Relaxed structures: F-43m GaSb(110) on Cmcm BaPdS2(110)

4 cells of GaSb(110) on 3 of BaPdS2(110), with [001] along [1-10]; the film is strained by +3.4% and −2.7% in the plane and −0.7% along its normal. The learned potential PET-MAD placed the film on the substrate, for up to three pairs of terminations. DFT then relaxed up to 6 Å on each side of the interface, with the rest of the substrate held and the rest of the film rigid, and the same atoms of each slab alone.

The interface (24 Ba, 44 Ga, 24 Pd, 48 S and 44 Sb atoms), relaxed in r2SCAN+rVV10:
184
Lattice="0 6.3187 0 -16.8144 0 0 0 0 60.48" pbc="T T F"
S -12.611 4.353 7.575
S -7.006 4.353 7.575
S -1.401 4.353 7.575
Ba -12.608 1.13 7.785
Ba -7.003 1.13 7.785
Ba -1.399 1.13 7.785
S -15.41 6.271 8.606
S -9.805 6.271 8.606
S -4.2 6.271 8.606
Pd -16.803 4.503 9.451
Pd -14.016 4.508 9.455
Pd -11.199 4.503 9.451
Pd -8.411 4.508 9.455
Pd -5.594 4.503 9.451
Pd -2.806 4.508 9.455
S -12.608 2.796 10.323
S -7.004 2.796 10.323
S -1.399 2.796 10.323
S -15.412 4.587 11.403
S -9.807 4.587 11.403
S -4.203 4.587 11.403
Ba -15.41 1.384 11.507
Ba -9.806 1.384 11.507
Ba -4.201 1.384 11.507
Ba -12.611 4.122 13.211
Ba -7.006 4.122 13.211
Ba -1.401 4.122 13.211
S -12.611 0.945 13.301
S -7.006 0.945 13.301
S -1.401 0.945 13.301
S -15.413 2.681 14.404
S -9.808 2.681 14.404
S -4.204 2.681 14.404
Pd -14.012 0.95 15.211
Pd -11.21 0.95 15.211
Pd -8.407 0.95 15.211
Pd -5.605 0.95 15.211
Pd -2.802 0.95 15.211
Pd 0 0.95 15.211
S -12.611 5.538 16.017
S -7.006 5.538 16.017
S -1.401 5.538 16.017
S -15.413 0.955 17.12
S -9.808 0.955 17.12
S -4.204 0.955 17.12
Ba -15.413 4.097 17.21
Ba -9.808 4.097 17.21
Ba -4.204 4.097 17.21
Ba -12.611 0.487 18.931
Ba -7.006 0.487 18.931
Ba -1.401 0.487 18.931
S -12.611 3.629 19.021
S -7.006 3.629 19.021
S -1.401 3.629 19.021
S -15.413 5.365 20.124
S -9.808 5.365 20.124
S -4.204 5.365 20.124
Pd -14.012 3.634 20.931
Pd -11.21 3.634 20.931
Pd -8.407 3.634 20.931
Pd -5.605 3.634 20.931
Pd -2.802 3.634 20.931
Pd 0 3.634 20.931
S -12.611 1.904 21.737
S -7.006 1.904 21.737
S -1.401 1.904 21.737
S -15.413 3.639 22.84
S -9.808 3.639 22.84
S -4.204 3.639 22.84
Ba -15.413 0.463 22.93
Ba -9.808 0.463 22.93
Ba -4.204 0.463 22.93
Ba -12.61 3.194 24.644
Ba -7.04 3.194 24.675
Ba -1.366 3.19 24.68
S -12.607 0.007 24.759
S -7.137 0.003 24.785
S -1.263 6.318 24.79
S -4.198 1.736 25.727
S -15.402 1.78 25.845
S -9.814 1.783 25.844
Pd -5.621 0.052 26.628
Pd -2.779 0.051 26.632
Pd -13.979 0.071 26.701
Pd -11.234 0.071 26.699
Pd -16.787 0.075 26.762
Pd -8.426 0.079 26.758
S -12.606 4.655 27.506
S -7.019 4.681 27.56
S -1.381 4.679 27.566
Ba -4.203 3.457 28.243
Ba -15.312 3.446 28.399
Ba -9.898 3.446 28.4
S -4.203 0.207 28.458
S -15.281 0.234 28.648
S -9.927 0.234 28.645
Sb -12.598 2.077 30.82
Ga -14.775 0.593 31.107
Ga -10.418 0.595 31.105
Sb -8.254 2.103 31.104
Sb -0.123 2.102 31.111
Sb -4.185 2.063 31.328
Ga -6.272 0.645 31.8
Ga -2.103 0.641 31.804
Ga -12.596 3.406 33.129
Sb -14.661 5.096 33.15
Sb -10.53 5.096 33.147
Ga -8.468 3.464 33.345
Ga -16.722 3.463 33.35
Ga -4.188 3.509 33.504
Sb -6.334 5.01 33.474
Sb -2.042 5.008 33.479
Ga -14.644 0.289 35.394
Ga -10.546 0.289 35.393
Sb -12.595 1.966 35.402
Ga -6.336 0.379 35.526
Ga -2.042 0.381 35.527
Sb -16.73 1.923 35.494
Sb -8.461 1.925 35.491
Sb -4.19 1.898 35.558
Ga -16.799 3.495 37.616
Ga -12.596 3.495 37.616
Ga -8.392 3.495 37.616
Ga -4.189 3.495 37.616
Sb -14.698 5.092 37.616
Sb -10.494 5.092 37.616
Sb -6.291 5.092 37.616
Sb -2.087 5.092 37.616
Ga -14.698 0.336 39.761
Ga -10.494 0.336 39.761
Ga -6.29 0.336 39.761
Ga -2.087 0.336 39.761
Sb -16.8 1.933 39.761
Sb -12.596 1.933 39.761
Sb -8.392 1.933 39.761
Sb -4.189 1.933 39.761
Ga -16.799 3.495 41.907
Ga -12.596 3.495 41.907
Ga -8.392 3.495 41.907
Ga -4.189 3.495 41.907
Sb -14.698 5.092 41.907
Sb -10.494 5.092 41.907
Sb -6.291 5.092 41.907
Sb -2.087 5.092 41.907
Ga -14.698 0.336 44.053
Ga -10.494 0.336 44.053
Ga -6.29 0.336 44.053
Ga -2.087 0.336 44.053
Sb -16.8 1.933 44.053
Sb -12.596 1.933 44.053
Sb -8.392 1.933 44.053
Sb -4.189 1.933 44.053
Ga -16.799 3.495 46.198
Ga -12.596 3.495 46.198
Ga -8.392 3.495 46.198
Ga -4.189 3.495 46.198
Sb -14.698 5.092 46.198
Sb -10.494 5.092 46.198
Sb -6.291 5.092 46.198
Sb -2.087 5.092 46.198
Ga -14.695 0.344 48.331
Ga -10.491 0.344 48.331
Ga -6.288 0.344 48.331
Ga -2.084 0.344 48.331
Sb -16.797 1.951 48.361
Sb -12.593 1.951 48.361
Sb -8.39 1.951 48.361
Sb -4.186 1.951 48.361
Sb -14.692 5.074 50.462
Sb -10.489 5.074 50.462
Sb -6.285 5.074 50.462
Sb -2.082 5.074 50.462
Ga -16.793 3.465 50.58
Ga -12.59 3.465 50.58
Ga -8.386 3.465 50.58
Ga -4.183 3.465 50.58
Ga -14.702 0.797 52.098
Ga -10.499 0.797 52.098
Ga -6.295 0.797 52.098
Ga -2.092 0.797 52.098
Sb -16.803 2.124 52.889
Sb -12.599 2.124 52.889
Sb -8.396 2.124 52.889
Sb -4.192 2.124 52.889

The strained slab of F-43m GaSb(110) alone (44 Ga and 44 Sb atoms), relaxed in r2SCAN+rVV10:
88
Lattice="0 6.3187 0 -16.8144 0 0 0 0 35.84" pbc="T T F"
Sb -16.804 2.125 6.95
Sb -12.601 2.125 6.95
Sb -8.397 2.125 6.95
Sb -4.193 2.125 6.95
Ga -14.703 0.797 7.731
Ga -10.499 0.797 7.731
Ga -6.295 0.797 7.731
Ga -2.092 0.798 7.731
Ga -16.801 3.469 9.261
Ga -12.597 3.469 9.261
Ga -8.394 3.469 9.261
Ga -4.19 3.469 9.261
Sb -14.699 5.071 9.365
Sb -10.496 5.071 9.365
Sb -6.292 5.071 9.365
Sb -2.088 5.071 9.365
Ga -14.7 0.354 11.499
Ga -10.496 0.354 11.499
Ga -6.293 0.354 11.499
Ga -2.089 0.354 11.499
Sb -16.801 1.956 11.466
Sb -12.598 1.956 11.466
Sb -8.394 1.956 11.466
Sb -4.191 1.956 11.466
Ga -16.803 3.502 13.628
Ga -12.599 3.502 13.628
Ga -8.396 3.502 13.628
Ga -4.192 3.502 13.628
Sb -14.701 5.099 13.628
Sb -10.497 5.099 13.628
Sb -6.294 5.099 13.628
Sb -2.09 5.099 13.628
Ga -14.701 0.342 15.774
Ga -10.497 0.342 15.774
Ga -6.294 0.342 15.774
Ga -2.09 0.342 15.774
Sb -16.803 1.94 15.774
Sb -12.599 1.94 15.774
Sb -8.396 1.94 15.774
Sb -4.192 1.94 15.774
Ga -16.803 3.502 17.919
Ga -12.599 3.502 17.919
Ga -8.396 3.502 17.919
Ga -4.192 3.502 17.919
Sb -14.701 5.099 17.919
Sb -10.497 5.099 17.919
Sb -6.294 5.099 17.919
Sb -2.09 5.099 17.919
Ga -14.701 0.342 20.065
Ga -10.497 0.342 20.065
Ga -6.294 0.342 20.065
Ga -2.09 0.342 20.065
Sb -16.803 1.94 20.065
Sb -12.599 1.94 20.065
Sb -8.396 1.94 20.065
Sb -4.192 1.94 20.065
Ga -16.803 3.502 22.211
Ga -12.599 3.502 22.211
Ga -8.396 3.502 22.211
Ga -4.192 3.502 22.211
Sb -14.701 5.099 22.211
Sb -10.497 5.099 22.211
Sb -6.294 5.099 22.211
Sb -2.09 5.099 22.211
Ga -14.698 0.35 24.343
Ga -10.495 0.35 24.343
Ga -6.291 0.35 24.343
Ga -2.087 0.35 24.343
Sb -16.8 1.958 24.373
Sb -12.596 1.958 24.373
Sb -8.393 1.958 24.373
Sb -4.189 1.958 24.373
Sb -14.696 5.081 26.474
Sb -10.492 5.081 26.474
Sb -6.289 5.081 26.474
Sb -2.085 5.081 26.474
Ga -16.797 3.471 26.592
Ga -12.593 3.471 26.592
Ga -8.389 3.471 26.592
Ga -4.186 3.471 26.592
Ga -14.706 0.804 28.111
Ga -10.502 0.804 28.111
Ga -6.298 0.804 28.111
Ga -2.095 0.804 28.111
Sb -16.806 2.131 28.901
Sb -12.602 2.131 28.901
Sb -8.399 2.131 28.901
Sb -4.195 2.131 28.901
